Relaxed surfaces of V2B (I4/mcm)

Miller indices refer to the conventional cell with roughly a = 5.3 Å, c = 4.4 Å. A slab's termination, or an adsorbate's site, needn't be the most stable one. Unless it was free, the lattice is the bulk crystal's, which may come from another functional.

A (112) slab with H added as an adsorbate (20 B, 1 H and 40 V atoms), relaxed in RPBE with the first 34 atoms held:
61
Lattice="4.4069 7.6076 0 -4.4069 7.6076 0 0 0 23.5109" pbc="T T F"
V 0.849 1.902 6.142
V 0.849 9.509 6.142
V -0.448 4.403 6.73
V -0.448 7.008 6.73
V 3.959 7.008 6.73
V -0.448 12.011 6.73
B 1.79 3.771 6.853
B -2.616 7.64 6.853
B 1.79 7.64 6.853
B 1.79 11.379 6.853
V -1.515 9.509 7.312
V 2.891 9.509 7.312
V -2.694 5.706 7.817
V 1.713 5.706 7.817
B -1.647 3.805 8.538
B -1.647 7.606 8.538
B 2.759 7.606 8.538
B -1.647 11.413 8.538
V 0.573 3.173 8.609
V -3.833 8.238 8.609
V 0.573 8.238 8.609
V 0.573 10.781 8.609
V -0.478 5.706 9.219
V -0.478 13.313 9.219
V -1.594 9.509 9.871
V 2.813 9.509 9.871
B -0.474 3.804 10.505
V 1.729 4.45 10.505
V -2.678 6.961 10.505
V 1.729 6.961 10.505
B -0.474 7.608 10.505
B 3.933 7.608 10.505
B -0.474 11.411 10.505
V 1.729 12.058 10.505
V 0.643 1.905 11.14
V 0.643 9.506 11.14
V -0.461 5.706 11.832
V -0.459 13.313 11.827
V -1.518 3.156 12.388
V 2.892 8.237 12.395
V -1.518 8.256 12.388
V -1.515 10.782 12.394
B 0.7 3.801 12.516
B -3.69 7.604 12.485
B 0.7 7.61 12.515
B 0.718 11.415 12.485
V -2.634 5.706 13.202
V 1.755 5.706 13.215
V 0.567 1.897 13.701
V 0.567 9.514 13.701
B -2.714 7.648 14.141
B 1.693 11.371 14.142
B 1.697 3.747 14.157
B 1.697 7.664 14.158
V 3.922 7.029 14.297
V -0.485 11.99 14.297
V -0.461 4.413 14.377
V -0.462 7 14.377
V -1.737 9.488 14.874
V 2.671 9.533 14.875
H -0.52 5.706 15.648

A (112) slab with H added as an adsorbate (20 B, 1 H and 40 V atoms), relaxed in RPBE with the first 34 atoms held:
61
Lattice="4.4069 7.6076 0 -4.4069 7.6076 0 0 0 23.5109" pbc="T T F"
V 0.849 1.902 6.142
V 0.849 9.509 6.142
V -0.448 4.403 6.73
V -0.448 7.008 6.73
V 3.959 7.008 6.73
V -0.448 12.011 6.73
B 1.79 3.771 6.853
B -2.616 7.64 6.853
B 1.79 7.64 6.853
B 1.79 11.379 6.853
V -1.515 9.509 7.312
V 2.891 9.509 7.312
V -2.694 5.706 7.817
V 1.713 5.706 7.817
B -1.647 3.805 8.538
B -1.647 7.606 8.538
B 2.759 7.606 8.538
B -1.647 11.413 8.538
V 0.573 3.173 8.609
V -3.833 8.238 8.609
V 0.573 8.238 8.609
V 0.573 10.781 8.609
V -0.478 5.706 9.219
V -0.478 13.313 9.219
V -1.594 9.509 9.871
V 2.813 9.509 9.871
B -0.474 3.804 10.505
V 1.729 4.45 10.505
V -2.678 6.961 10.505
V 1.729 6.961 10.505
B -0.474 7.608 10.505
B 3.933 7.608 10.505
B -0.474 11.411 10.505
V 1.729 12.058 10.505
V 0.641 9.508 11.128
V 0.638 1.903 11.152
V -0.465 5.699 11.834
V -0.458 13.318 11.822
V -1.521 3.167 12.396
V -1.525 8.236 12.402
V 2.89 8.239 12.415
V -1.516 10.773 12.387
B 0.714 3.797 12.492
B -3.694 7.621 12.501
B 0.698 7.606 12.476
B 0.705 11.415 12.474
V -2.651 5.706 13.215
V 1.748 5.709 13.196
V 0.558 9.514 13.678
V 0.571 1.912 13.763
B 1.712 3.777 14.132
B 1.659 7.637 14.163
B -2.738 7.65 14.169
B 1.679 11.366 14.159
V -0.504 4.353 14.304
V -0.492 7.035 14.302
V 3.899 6.987 14.278
V -0.484 12 14.298
V -1.721 9.509 14.855
V 2.569 9.492 14.909
H -0.267 2.767 15.295

A (101) slab with O added as an adsorbate (18 B, 1 O and 36 V atoms), relaxed in RPBE with the first 27 atoms held:
55
Lattice="-5.5305 4.2612 0 -2.1596 -8.5224 0 0 0 23.7152" pbc="T T F"
V -3.729 -6.145 6.138
V -4.852 -1.884 6.138
V -5.976 2.378 6.138
B -1.504 -5.652 6.501
B -2.627 -1.391 6.501
B -3.751 2.87 6.501
V -7.065 -3.575 6.618
V -2.658 -3.575 6.618
V -3.782 0.686 6.618
V -4.867 -4.103 7.72
V -5.991 0.158 7.72
V -1.584 0.158 7.72
B -6.086 -2.114 7.985
B -1.679 -2.114 7.985
B -2.803 2.147 7.985
V -2.735 -5.86 8.327
V -3.858 -1.599 8.327
V -4.982 2.662 8.327
V -7.084 -3.607 9.459
V -2.678 -3.607 9.459
V -3.801 0.654 9.459
B -4.881 -3.03 9.75
B -6.005 1.231 9.75
B -1.598 1.231 9.75
V -4.877 -5.308 10.042
V -6.001 -1.047 10.042
V -1.594 -1.047 10.042
V -2.649 -5.846 11.18
V -3.776 -1.581 11.165
V -4.904 2.689 11.178
B -2.692 -8.084 11.383
B -3.822 -3.836 11.364
B -4.945 0.437 11.362
V -5.988 -3.332 11.758
V -1.586 -3.331 11.765
V -2.71 0.944 11.778
V -5.878 -1.058 12.826
V -4.753 -5.331 12.885
V -1.483 -1.036 12.882
B -3.673 -0.579 13.232
B -6.927 -4.823 13.282
B -2.512 -4.844 13.272
V -2.591 -7.088 13.501
V -3.746 -2.841 13.462
V -4.951 1.434 13.461
B -1.467 -5.518 14.649
V -1.588 -3.365 14.627
V -5.866 -3.348 14.579
V -2.818 0.899 14.643
B -6.011 -5.553 14.712
B -2.721 -1.287 14.68
V -3.691 -5.272 15.113
V -4.882 -0.801 15.079
V -0.533 -0.62 15.095
O -3.344 -7.281 15.517

A (101) slab with O added as an adsorbate (18 B, 1 O and 36 V atoms), relaxed in RPBE with the first 27 atoms held:
55
Lattice="-5.5305 4.2612 0 -2.1596 -8.5224 0 0 0 23.7152" pbc="T T F"
V -3.729 -6.145 6.138
V -4.852 -1.884 6.138
V -5.976 2.378 6.138
B -1.504 -5.652 6.501
B -2.627 -1.391 6.501
B -3.751 2.87 6.501
V -7.065 -3.575 6.618
V -2.658 -3.575 6.618
V -3.782 0.686 6.618
V -4.867 -4.103 7.72
V -5.991 0.158 7.72
V -1.584 0.158 7.72
B -6.086 -2.114 7.985
B -1.679 -2.114 7.985
B -2.803 2.147 7.985
V -2.735 -5.86 8.327
V -3.858 -1.599 8.327
V -4.982 2.662 8.327
V -7.084 -3.607 9.459
V -2.678 -3.607 9.459
V -3.801 0.654 9.459
B -4.881 -3.03 9.75
B -6.005 1.231 9.75
B -1.598 1.231 9.75
V -4.877 -5.308 10.042
V -6.001 -1.047 10.042
V -1.594 -1.047 10.042
V -2.65 -5.837 11.191
V -3.778 -1.579 11.177
V -4.9 2.679 11.175
B -2.699 -8.09 11.369
B -3.829 -3.824 11.363
B -4.95 0.434 11.361
V -5.995 -3.328 11.767
V -1.589 -3.324 11.761
V -2.708 0.933 11.767
V -4.748 -5.318 12.868
V -1.474 -1.056 12.865
V -5.879 -1.043 12.86
B -2.509 -4.824 13.292
B -3.65 -0.582 13.275
B -4.772 3.672 13.25
V -2.633 -7.098 13.492
V -3.762 -2.838 13.483
V -4.871 1.414 13.47
V -5.921 -3.406 14.555
V -1.54 -3.3 14.608
V -2.682 0.897 14.593
B -1.559 -5.621 14.726
B -2.7 -1.296 14.706
B -3.828 2.943 14.7
V -3.828 -5.07 15.084
V -4.911 -0.781 15.089
V -0.492 -0.785 15.064
O -1.294 -4.768 15.904

A (211) slab with O added as an adsorbate (20 B, 1 O and 40 V atoms), relaxed in RPBE with the first 32 atoms held:
61
Lattice="3.3708 6.9044 0 -5.4429 6.9044 0 0 0 24.0834" pbc="T T F"
B -2.724 4.4 6.23
B 1.683 4.4 6.23
V -4.964 7.796 6.335
V -0.557 7.796 6.335
V -0.571 4.846 6.526
V -1.607 11.75 6.526
V -1.593 2.49 6.622
V -2.629 9.394 6.622
B 0.676 3.078 6.949
V -2.734 6.555 6.907
V 1.673 6.555 6.907
B -0.36 9.982 6.949
B -0.674 1.167 8.243
B -1.71 8.071 8.243
V -2.715 4.49 8.395
V 1.692 4.49 8.395
V -0.525 6.199 8.646
V -3.877 8.568 8.636
V 0.53 8.568 8.636
V -1.561 13.103 8.646
V -0.558 3.416 9.025
V -1.594 10.32 9.025
B -2.721 6.596 9.204
B 1.685 6.596 9.204
B -3.845 4.993 10.263
B 0.562 4.993 10.263
V -0.566 1.268 10.442
V -1.602 8.173 10.442
V -1.642 5.349 10.802
V -3.801 9.938 10.782
V 0.606 9.938 10.782
V -2.678 12.253 10.802
V -3.857 7.099 11.113
V 0.549 7.1 11.112
B -0.501 3.463 11.257
B -1.537 10.368 11.261
B -2.802 8.562 12.442
B 1.609 8.569 12.447
V -3.882 4.999 12.612
V 0.531 4.982 12.593
V 0.47 2.177 12.92
V -0.572 9.082 12.928
V -1.595 6.692 12.963
V 2.829 6.684 12.951
V -1.711 3.872 13.141
V -2.747 10.755 13.148
B -3.762 7.217 13.345
B 0.648 7.204 13.318
B -0.692 5.27 14.619
B -1.763 12.148 14.629
V -2.767 8.685 14.705
V 1.668 8.708 14.738
V 0.515 3.472 15.049
V 1.581 5.826 14.98
V -2.835 5.881 14.962
V -0.501 10.393 15.021
B -1.714 3.956 15.302
V -4.955 7.408 15.256
V -0.44 7.415 15.283
B -2.758 10.816 15.313
O 1.436 7.358 16.11

A (112) slab with O added as an adsorbate (20 B, 1 O and 40 V atoms), relaxed in RPBE with the first 34 atoms held:
61
Lattice="4.4069 7.6076 0 -4.4069 7.6076 0 0 0 23.5109" pbc="T T F"
V 0.849 1.902 6.142
V 0.849 9.509 6.142
V -0.448 4.403 6.73
V -0.448 7.008 6.73
V 3.959 7.008 6.73
V -0.448 12.011 6.73
B 1.79 3.771 6.853
B -2.616 7.64 6.853
B 1.79 7.64 6.853
B 1.79 11.379 6.853
V -1.515 9.509 7.312
V 2.891 9.509 7.312
V -2.694 5.706 7.817
V 1.713 5.706 7.817
B -1.647 3.805 8.538
B -1.647 7.606 8.538
B 2.759 7.606 8.538
B -1.647 11.413 8.538
V 0.573 3.173 8.609
V -3.833 8.238 8.609
V 0.573 8.238 8.609
V 0.573 10.781 8.609
V -0.478 5.706 9.219
V -0.478 13.313 9.219
V -1.594 9.509 9.871
V 2.813 9.509 9.871
B -0.474 3.804 10.505
V 1.729 4.45 10.505
V -2.678 6.961 10.505
V 1.729 6.961 10.505
B -0.474 7.608 10.505
B 3.933 7.608 10.505
B -0.474 11.411 10.505
V 1.729 12.058 10.505
V 0.645 1.912 11.144
V 0.645 9.5 11.144
V -0.461 5.706 11.836
V -0.454 13.314 11.823
V -1.515 3.154 12.391
V 2.885 8.241 12.391
V -1.516 8.259 12.39
V -1.523 10.779 12.391
B 0.695 3.806 12.533
B -3.695 7.61 12.48
B 0.696 7.607 12.532
B 0.712 11.411 12.48
V -2.646 5.706 13.164
V 1.774 5.707 13.187
V 0.561 1.89 13.706
V 0.56 9.524 13.706
B -2.718 7.654 14.131
B 1.688 11.367 14.131
B 1.699 3.74 14.156
B 1.698 7.674 14.155
V 3.928 7.027 14.295
V -0.479 11.995 14.296
V -0.46 4.396 14.456
V -0.46 7.017 14.455
V -1.727 9.493 14.888
V 2.68 9.527 14.888
O -0.492 5.708 15.708

A (112) slab with O added as an adsorbate (20 B, 1 O and 40 V atoms), relaxed in RPBE with the first 34 atoms held:
61
Lattice="4.4069 7.6076 0 -4.4069 7.6076 0 0 0 23.5109" pbc="T T F"
V 0.849 1.902 6.142
V 0.849 9.509 6.142
V -0.448 4.403 6.73
V -0.448 7.008 6.73
V 3.959 7.008 6.73
V -0.448 12.011 6.73
B 1.79 3.771 6.853
B -2.616 7.64 6.853
B 1.79 7.64 6.853
B 1.79 11.379 6.853
V -1.515 9.509 7.312
V 2.891 9.509 7.312
V -2.694 5.706 7.817
V 1.713 5.706 7.817
B -1.647 3.805 8.538
B -1.647 7.606 8.538
B 2.759 7.606 8.538
B -1.647 11.413 8.538
V 0.573 3.173 8.609
V -3.833 8.238 8.609
V 0.573 8.238 8.609
V 0.573 10.781 8.609
V -0.478 5.706 9.219
V -0.478 13.313 9.219
V -1.594 9.509 9.871
V 2.813 9.509 9.871
B -0.474 3.804 10.505
V 1.729 4.45 10.505
V -2.678 6.961 10.505
V 1.729 6.961 10.505
B -0.474 7.608 10.505
B 3.933 7.608 10.505
B -0.474 11.411 10.505
V 1.729 12.058 10.505
V 0.642 9.506 11.123
V 0.634 1.904 11.163
V -0.466 5.696 11.843
V -0.459 13.319 11.817
V -1.508 3.156 12.397
V -1.525 8.234 12.397
V 2.891 8.238 12.432
V -1.516 10.773 12.353
B 0.725 3.794 12.519
B -3.689 7.624 12.519
B 0.695 7.604 12.468
B 0.706 11.414 12.462
V -2.652 5.703 13.223
V 1.74 5.719 13.208
V 0.503 9.504 13.642
V 0.6 1.938 13.81
B 1.804 3.787 14.103
B 1.66 11.341 14.116
B -2.735 7.652 14.176
B 1.654 7.659 14.179
V -0.481 7.028 14.305
V 3.876 6.962 14.271
V -0.461 12.014 14.298
V -0.464 4.289 14.361
V -1.679 9.509 14.856
V 2.574 9.57 14.95
O -0.287 2.72 15.529

A (213) slab (18 B and 36 V atoms), relaxed in r2SCAN with the first 18 atoms held:
54
Lattice="4.3618 0 0 -1.1103 11.4565 0 0 0 25.1777" pbc="T T F"
B 1.665 10.669 11.027
V -0.515 11.303 11.134
V 1.665 4.887 11.347
V 2.776 8.708 11.332
V 0.595 2.292 11.545
B 2.776 2.926 11.652
B 2.776 6.64 12.277
V 0.595 7.274 12.383
V 2.775 0.858 12.597
V 3.886 4.679 12.581
V 0.595 9.719 12.794
B 2.776 10.354 12.901
B 3.886 2.611 13.526
V 1.705 3.245 13.632
V 0.635 0.65 13.83
V 2.775 8.285 13.846
V 1.705 5.69 14.044
B -0.476 6.325 14.15
V 2.84 0.469 7.505
B -0.329 11.228 7.55
V -0.352 5.529 7.694
V 0.528 9.292 7.697
V 2.777 2.953 7.829
B 0.627 3.575 8.073
B 0.601 7.246 8.645
V 2.759 7.823 8.627
V 0.6 1.521 8.73
V 1.745 5.321 8.841
V 2.706 10.31 9.018
B 0.528 11 9.149
B 1.616 3.266 9.722
V 3.811 3.869 9.897
V 2.784 1.293 10.072
V 0.555 8.93 10.086
V -0.527 6.332 10.322
B 1.632 6.971 10.357
B -0.442 10.023 14.82
V 1.716 10.662 14.856
V 3.878 4.244 15.105
V 0.635 8.063 15.092
V 2.851 1.668 15.281
B 0.684 2.27 15.456
B 0.661 5.994 16.028
V 2.845 6.683 16.16
V 0.555 0.216 16.337
V 1.7 4.016 16.447
B 0.589 9.747 16.532
V 2.793 9.17 16.55
B 1.673 1.962 17.104
V 3.885 2.583 17.349
V 2.652 0.008 17.484
V 0.662 7.701 17.481
B 1.518 5.765 17.628
V 3.822 5.068 17.672

A (431) slab (20 B and 40 V atoms), relaxed in r2SCAN with the first 24 atoms held:
60
Lattice="4.3618 0 0 -0.9515 13.8231 0 0 0 24.5978" pbc="T T F"
V 3.846 4.619 10.386
B 2.776 6.622 10.487
V 2.855 13.222 10.576
V 0.634 12.018 10.916
B 1.665 4.794 11.005
V 0.595 6.798 11.106
V 1.626 0.963 11.421
B 0.555 2.966 11.522
V 0.635 9.565 11.611
B 3.807 1.138 12.04
V 2.775 8.362 11.952
V 2.736 3.141 12.141
V 2.815 11.129 12.456
V 2.776 5.909 12.646
B 1.745 13.133 12.558
V 0.555 4.705 12.987
B 0.635 11.305 13.075
V -0.436 13.308 13.177
V 0.595 7.473 13.492
B -0.476 9.477 13.593
V 0.555 2.253 13.681
V 2.696 1.049 14.022
B 2.776 7.648 14.111
V 1.705 9.652 14.212
V 2.921 1.796 7.4
B 1.717 3.635 7.547
V 1.63 10.494 7.615
B 0.791 2.199 7.86
V -0.53 9.185 7.888
V 3.866 3.958 7.98
V -0.453 11.807 8.33
B 2.726 13.761 8.508
V -0.42 6.708 8.628
V 1.73 5.468 8.831
V 1.527 0.32 8.904
B 1.765 12.265 8.909
V 1.727 8.25 9.223
B 0.532 10.149 9.519
V 1.736 3.063 9.628
V 3.855 1.83 9.805
B -0.441 8.532 9.961
V 2.74 10.485 10.061
V 2.812 3.785 14.537
B 1.631 5.738 14.636
V 1.697 12.441 14.792
V -0.547 11.208 14.97
B 0.658 4.122 15.079
V 3.824 6.02 15.375
V 0.614 0.127 15.693
B 3.786 2.005 15.689
V -0.54 8.802 15.767
V 1.609 7.562 15.97
B 2.825 0.51 16.09
V 1.643 2.463 16.268
V 1.686 10.313 16.618
V 1.72 5.085 16.71
B 0.399 12.072 16.738
V 3.921 3.776 16.983
B -0.527 10.636 17.051
V 2.631 12.475 17.198

A (521) slab (22 B and 44 V atoms), relaxed in r2SCAN with the first 22 atoms held:
66
Lattice="7.6005 0 0 -1.8204 8.5112 0 0 0 24.6917" pbc="T T F"
V 0.979 1.063 10.563
B 1.047 8.312 10.657
B 4.779 0.778 11.14
V 4.847 8.027 11.234
V 3.55 5.535 11.387
V 6.099 5.511 11.375
V 4.802 3.019 11.528
B 6.69 1.756 11.622
B 1.001 2.734 12.105
V 2.89 1.472 12.199
V 2.321 7.466 12.34
V -0.228 7.491 12.352
V 1.024 4.974 12.493
B 2.913 3.712 12.587
B 4.824 4.69 13.07
V 6.713 3.427 13.164
V 0.364 0.911 13.305
V 5.416 0.935 13.317
V 4.847 6.93 13.458
B -0.865 5.668 13.552
B 1.047 6.645 14.034
V 2.936 5.383 14.129
V 4.749 0.267 7.417
B 3.008 1.59 7.441
V 4.136 6.182 7.553
V 2.841 3.763 7.739
V 1.787 6.191 7.651
B 4.503 2.386 7.862
V 1.021 2.157 8.284
B 6.801 3.536 8.42
V 0.467 8.24 8.459
B 0.794 4.321 8.633
V -0.909 5.766 8.616
V 5.403 8.098 8.6
V 4.849 4.083 9.231
V 6.032 1.629 9.345
B 3.066 5.441 9.283
V 3.45 1.625 9.58
V 2.946 7.66 9.576
B 4.72 6.276 9.69
V 1.024 6.044 10.198
B -0.769 7.381 10.194
V 2.245 3.601 10.374
V -0.269 3.581 10.484
V 4.183 2.865 14.208
V 1.669 2.845 14.318
V 2.89 0.401 14.494
B 2.863 7.576 14.498
B 6.794 0.17 15.001
V 0.464 4.821 15.112
V -0.852 7.297 15.115
V 5.483 4.817 15.346
B 0.848 1.005 15.409
V 6.665 2.362 15.46
V 4.823 0.679 16.076
B 3.12 2.125 16.058
V 4.291 6.859 16.091
V 1.627 6.717 16.232
B 4.714 2.91 16.271
V 2.893 4.288 16.408
B -0.589 4.06 16.83
V 2.127 0.254 17.041
V 1.073 2.683 16.953
V 7.379 0.264 17.139
B 0.906 4.855 17.25
V -0.835 6.179 17.275

A (314) slab (24 B and 48 V atoms), relaxed in r2SCAN with the first 30 atoms held:
72
Lattice="4.3618 0 0 2.1412 15.5357 0 0 0 25.6139" pbc="T T F"
V 3.846 5.982 10.807
V 4.917 8.585 10.819
B 1.665 6.606 10.965
B 4.917 14.374 10.965
V 6.027 12.395 11.111
V 2.736 14.998 11.122
V 0.595 1.866 11.728
V 1.665 4.468 11.74
B 2.776 2.49 11.886
B 1.665 10.258 11.886
V 2.776 8.279 12.032
V 3.846 10.881 12.043
V 3.846 13.285 12.65
V 2.775 0.352 12.661
B 2.776 6.141 12.807
B 6.027 13.909 12.807
V 3.886 4.162 12.953
V 4.957 6.765 12.964
V 4.957 9.169 13.571
V 1.665 11.772 13.582
B 3.886 2.025 13.728
B 2.776 9.793 13.728
V 0.635 0.046 13.874
V 1.705 2.649 13.885
V 1.705 5.053 14.492
V 2.775 7.655 14.503
B 3.886 5.676 14.649
B 2.776 13.444 14.649
V 3.886 11.466 14.795
V 4.957 14.068 14.807
B 2.953 15.183 7.548
V 2.858 0.366 7.557
V 3.879 13.251 7.576
V 2.779 2.82 8.078
V 4.005 5.397 8.145
B 0.631 3.42 8.372
V 4.841 9.161 8.443
B 3.921 11.138 8.403
V 1.667 11.716 8.396
V 0.612 1.315 8.853
V 5.983 14.17 8.943
B 3.806 14.855 9.136
B 4.944 7.052 9.201
V 1.739 5.107 9.277
V 2.737 7.612 9.261
V 2.696 10.049 9.875
V 3.821 12.728 9.904
B 1.616 2.983 9.988
B 4.862 10.741 10.004
V 2.795 0.992 10.184
V 3.812 3.564 10.211
V 2.85 0.95 15.402
V 3.867 3.523 15.43
B 0.684 1.531 15.626
B 3.941 9.309 15.61
V 4.982 7.323 15.71
V 1.745 10.001 15.739
V 2.702 14.943 16.337
V 6.066 12.438 16.353
B 3.859 12.998 16.413
B 4.997 5.195 16.478
V 2.82 5.88 16.671
V 1.688 3.199 16.761
B 1.669 1.095 17.242
V 2.774 8.334 17.218
B 4.882 8.912 17.211
V 3.962 10.889 17.171
V 3.883 1.695 17.536
V 4.798 14.653 17.469
V 4.923 6.799 18.038
V 3.803 4.148 18.057
B 1.488 4.867 18.066

A (314) slab (24 B and 48 V atoms), relaxed in r2SCAN with the first 28 atoms held:
72
Lattice="4.3618 0 0 2.1412 15.5357 0 0 0 25.0074" pbc="T T F"
V 2.776 8.279 10.347
V 3.846 10.881 10.358
V 2.775 0.352 10.976
V 3.846 13.285 10.965
B 2.776 6.141 11.122
B 6.027 13.909 11.122
V 3.886 4.162 11.268
V 4.957 6.765 11.279
V 4.957 9.169 11.886
V 1.665 11.772 11.897
B 3.886 2.025 12.043
B 2.776 9.793 12.043
V 0.635 0.046 12.189
V 1.705 2.649 12.2
V 1.705 5.053 12.807
V 2.775 7.655 12.818
B 3.886 5.676 12.964
B 2.776 13.444 12.964
V 3.886 11.466 13.11
V 4.957 14.068 13.122
V 2.815 0.936 13.728
V 3.886 3.539 13.74
B 0.635 1.56 13.885
B 3.886 9.328 13.885
V 4.997 7.349 14.031
V 1.705 9.952 14.043
V 1.705 12.356 14.649
V 2.775 14.958 14.661
V 0.759 1.261 7.382
V 6.098 14.251 7.404
B 3.951 14.801 7.619
V 1.64 5.039 7.69
B 5.138 6.979 7.702
V 2.836 7.675 7.711
V 2.78 10.098 8.227
V 3.916 12.725 8.227
V 2.867 0.972 8.507
B 1.716 2.909 8.457
V 3.877 3.491 8.497
B 5.011 10.716 8.528
V 4.962 8.627 9.024
V 3.815 5.945 9.092
B 1.636 6.618 9.276
B 4.888 14.404 9.256
V 6.07 12.439 9.398
V 2.722 14.998 9.432
V 1.668 4.479 10.038
V 0.587 1.881 10.07
B 1.631 10.292 10.145
B 2.744 2.505 10.153
B 5.028 5.197 14.854
V 2.824 5.821 14.937
B 3.92 12.945 14.862
V 1.743 3.223 14.97
V 2.829 8.24 15.576
V 3.843 10.798 15.61
B 1.775 1.084 15.732
B 5.025 8.833 15.751
V 3.957 1.757 15.915
V 4.951 14.61 15.983
V 3.895 4.211 16.511
V 4.905 6.729 16.501
B 4.902 12.521 16.48
B 1.694 4.792 16.55
V 1.636 10.512 16.781
V 2.772 13.139 16.78
V 0.574 0.026 17.297
B 2.634 0.723 17.306
V 1.771 2.662 17.317
B 1.601 8.437 17.389
V 2.651 6.44 17.625
V 3.815 8.986 17.604

A (413) slab (22 B and 44 V atoms), relaxed in r2SCAN with the first 26 atoms held:
66
Lattice="4.3618 0 0 1.1897 14.7612 0 0 0 25.7091" pbc="T T F"
B 3.807 5.153 10.673
V 2.736 8.766 11.229
B 2.776 14.586 11.158
V 1.586 2.087 11.394
V 4.917 6.997 11.406
V 3.767 0.318 11.572
B 4.917 9.258 11.643
B 2.696 3.93 12.127
V 3.846 12.871 12.198
V 2.696 6.192 12.364
V 1.666 11.102 12.376
V 0.515 4.423 12.541
B 1.665 13.364 12.612
B 3.807 8.036 13.097
V 3.767 2.215 13.168
V 1.586 0.446 13.345
V 3.806 10.297 13.333
V 1.626 8.528 13.511
B 1.586 2.708 13.582
V 0.515 6.32 14.137
B 4.917 12.141 14.066
V 2.697 4.551 14.315
V 4.917 14.402 14.303
V 2.736 12.633 14.48
B 2.696 6.813 14.551
B 0.476 1.485 15.036
B 3.921 12.893 7.492
V 2.799 0.296 7.598
V 1.716 13.354 7.671
B 3.708 2.175 8.407
V 5.046 11.195 8.418
V 3.748 4.435 8.576
V 2.722 9.578 8.593
B 2.942 11.836 8.552
V 1.608 2.694 8.651
V 0.578 0.523 9.245
B 4.778 6.245 9.364
V 4.866 8.566 9.466
V 3.947 13.607 9.526
V 2.708 6.853 9.615
B 2.776 1.122 9.662
V 1.632 4.614 10.222
B 1.548 10.37 10.321
V 1.709 12.691 10.393
V 3.809 2.927 10.452
V 3.787 10.972 10.555
V 1.685 10.427 15.154
V 0.474 3.711 15.257
V 3.763 8.708 15.316
B 3.924 11.029 15.388
V 2.651 2.025 15.487
B 1.506 5.516 16.047
V 2.764 14.546 16.094
V 1.525 7.793 16.183
V 4.968 12.833 16.243
B 3.867 0.393 16.345
V 3.705 6.115 16.464
V 0.534 2.203 17.133
V 2.674 3.944 17.058
V 2.75 11.822 17.116
B 2.53 9.563 17.157
B 0.574 4.463 17.302
V 4.787 10.204 17.291
V 3.756 8.046 18.038
V 1.483 6.343 18.111
B 1.551 8.506 18.217

A (310) slab (14 B and 28 V atoms), relaxed in r2SCAN with the first 18 atoms held:
42
Lattice="4.4013 0 0 -2.2007 8.4209 0 0 0 25.2404" pbc="T T F"
V 0 3.635 10.648
V 0 6.449 10.669
B 1.1 0 10.936
B 3.301 0 10.936
V 2.201 1.972 11.203
V 2.201 4.786 11.224
V 2.201 7.003 12.333
V 0 1.396 12.353
B 1.1 3.368 12.62
B 3.301 3.368 12.62
V 0 5.34 12.887
V 0 8.154 12.908
V 2.201 1.951 14.017
V 2.201 4.765 14.038
B -1.1 6.737 14.304
B 1.1 6.737 14.304
V 0 0.288 14.571
V 0 3.102 14.592
V 0 0.242 7.307
V 2.201 5.193 7.4
B 1.33 1.778 7.711
B 3.071 1.778 7.711
V 0 3.616 7.806
V 0 6.454 7.891
V 2.201 0.231 8.982
V 2.201 3.191 9.033
B -0.944 5.054 9.247
B 0.944 5.054 9.247
V 2.201 7 9.426
V 0 1.403 9.549
V 0 5.334 15.691
V 0 8.158 15.815
B 0.944 1.683 15.993
B 3.457 1.683 15.993
V 2.201 3.545 16.207
V 2.201 6.506 16.259
V 0 0.282 17.35
V 0 3.121 17.435
B 1.33 4.959 17.53
B 3.071 4.959 17.53
V 2.201 1.544 17.841
V 0 6.495 17.934

A (413) slab (22 B and 44 V atoms), relaxed in r2SCAN with the first 22 atoms held:
66
Lattice="4.3618 0 0 1.1897 14.7612 0 0 0 24.7396" pbc="T T F"
V 3.846 10.974 10.602
B 3.807 5.153 10.673
V 2.736 8.766 11.229
B 2.776 14.586 11.158
V 1.586 2.087 11.394
V 4.917 6.997 11.406
V 3.767 0.318 11.572
B 4.917 9.258 11.643
B 2.696 3.93 12.127
V 3.846 12.871 12.198
V 2.696 6.192 12.364
V 1.666 11.102 12.376
V 0.515 4.423 12.541
B 1.665 13.364 12.612
B 3.807 8.036 13.097
V 3.767 2.215 13.168
V 1.586 0.446 13.345
V 3.806 10.297 13.333
V 1.626 8.528 13.511
B 1.586 2.708 13.582
V 0.515 6.32 14.137
B 4.917 12.141 14.066
V 1.667 5.417 7.547
V 3.805 7.055 7.476
B 3.88 12.892 7.5
V 2.74 0.3 7.605
V 1.682 13.324 7.698
B 1.588 7.503 7.914
B 3.708 2.189 8.4
V 5.013 11.19 8.392
V 3.8 4.533 8.516
V 1.618 2.756 8.628
V 2.692 9.476 8.55
B 2.922 11.801 8.603
V 0.571 0.519 9.233
B 0.619 6.397 9.213
V 4.872 8.642 9.452
V 3.93 13.599 9.525
V 2.781 6.843 9.629
B 2.765 1.122 9.658
V 1.622 4.625 10.236
B 1.61 10.412 10.288
V 1.702 12.704 10.4
V 3.808 2.92 10.457
V 2.66 4.59 14.339
V 4.916 14.374 14.282
B 2.751 6.882 14.452
V 2.74 12.669 14.503
B 0.407 1.411 15.081
V 1.581 10.451 15.11
V 0.431 3.695 15.214
V 3.851 8.652 15.288
V 2.601 2.014 15.507
B 3.743 10.897 15.527
B 1.44 5.493 16.136
V 2.744 14.538 16.111
V 1.67 7.818 16.189
V 4.923 12.761 16.223
B 3.825 0.344 16.339
V 3.71 6.104 16.347
B 2.774 9.791 16.826
V 2.68 3.97 17.041
V 0.432 2.233 17.135
B 0.482 4.402 17.24
V 2.695 11.877 17.192
V 4.919 10.239 17.263
